Relaxed surfaces of SmRh4B4 (P42/nmc)

Miller indices refer to the conventional cell with roughly a = 5.3 Å, c = 7.5 Å. A slab's termination, or an adsorbate's site, needn't be the most stable one. Unless it was free, the lattice is the bulk crystal's, which may come from another functional.

A (001) slab (32 B, 32 Rh and 8 Sm atoms), relaxed in RPBE with the first 36 atoms held:
72
Lattice="5.378 5.378 0 -5.378 5.378 0 0 0 29.4648" pbc="T T F"
Sm -4.033 4.033 6.652
Sm 1.344 4.033 6.652
B 0.467 1.344 7.513
B -3.156 6.722 7.513
B 0.467 6.722 7.513
B 2.222 6.722 7.513
Rh -1.344 2.651 7.671
Rh -1.344 5.416 7.671
Rh 4.033 5.416 7.671
Rh -1.344 8.029 7.671
B -2.281 4.033 9.11
B -0.408 4.033 9.11
B 3.097 4.033 9.11
B -0.408 9.411 9.11
Rh 1.344 2.692 9.179
Rh -4.033 5.375 9.179
Rh 1.344 5.375 9.179
Rh 1.344 8.07 9.179
Sm -1.344 1.344 10.253
Sm -1.344 6.722 10.253
Rh -2.698 4.033 11.338
Rh 0.009 4.033 11.338
Rh 2.68 4.033 11.338
Rh 0.009 9.411 11.338
B 1.344 2.254 11.398
B -4.033 5.813 11.398
B 1.344 5.813 11.398
B 1.344 7.632 11.398
Rh -0.009 1.344 12.94
B -1.344 3.124 12.88
B -1.344 4.943 12.88
B 4.033 4.943 12.88
Rh -2.68 6.722 12.94
Rh -0.009 6.722 12.94
Rh 2.698 6.722 12.94
B -1.344 8.502 12.88
Sm 1.351 4.033 14.018
Sm 1.338 9.411 14.018
Rh -1.344 2.688 15.1
Rh -1.344 5.379 15.1
Rh 4.033 5.383 15.13
Rh -1.344 8.062 15.13
B 0.435 1.347 15.157
B -3.124 6.72 15.157
B 0.435 6.72 15.157
B 2.254 6.725 15.157
Rh 1.366 2.691 16.711
B -2.264 4.034 16.678
B -0.425 4.034 16.677
B 3.117 4.033 16.709
Rh -4.055 5.376 16.711
Rh 1.366 5.376 16.711
Rh 1.323 8.069 16.711
B -0.428 9.411 16.709
Sm -1.344 1.377 17.764
Sm -1.344 6.691 17.764
B 1.348 2.271 18.861
Rh -2.744 4.034 18.851
Rh 0.055 4.034 18.851
Rh 2.688 4.033 18.932
B -4.038 5.796 18.861
B 1.349 5.796 18.861
B 1.34 7.649 18.861
Rh 0.001 9.411 18.932
B 4.033 5.243 20.096
B -1.345 8.202 20.096
Rh 0.004 1.444 20.321
B -1.344 3.141 20.292
B -1.344 4.926 20.292
Rh -2.693 6.623 20.321
Rh 0.004 6.623 20.321
Rh 2.685 6.823 20.321
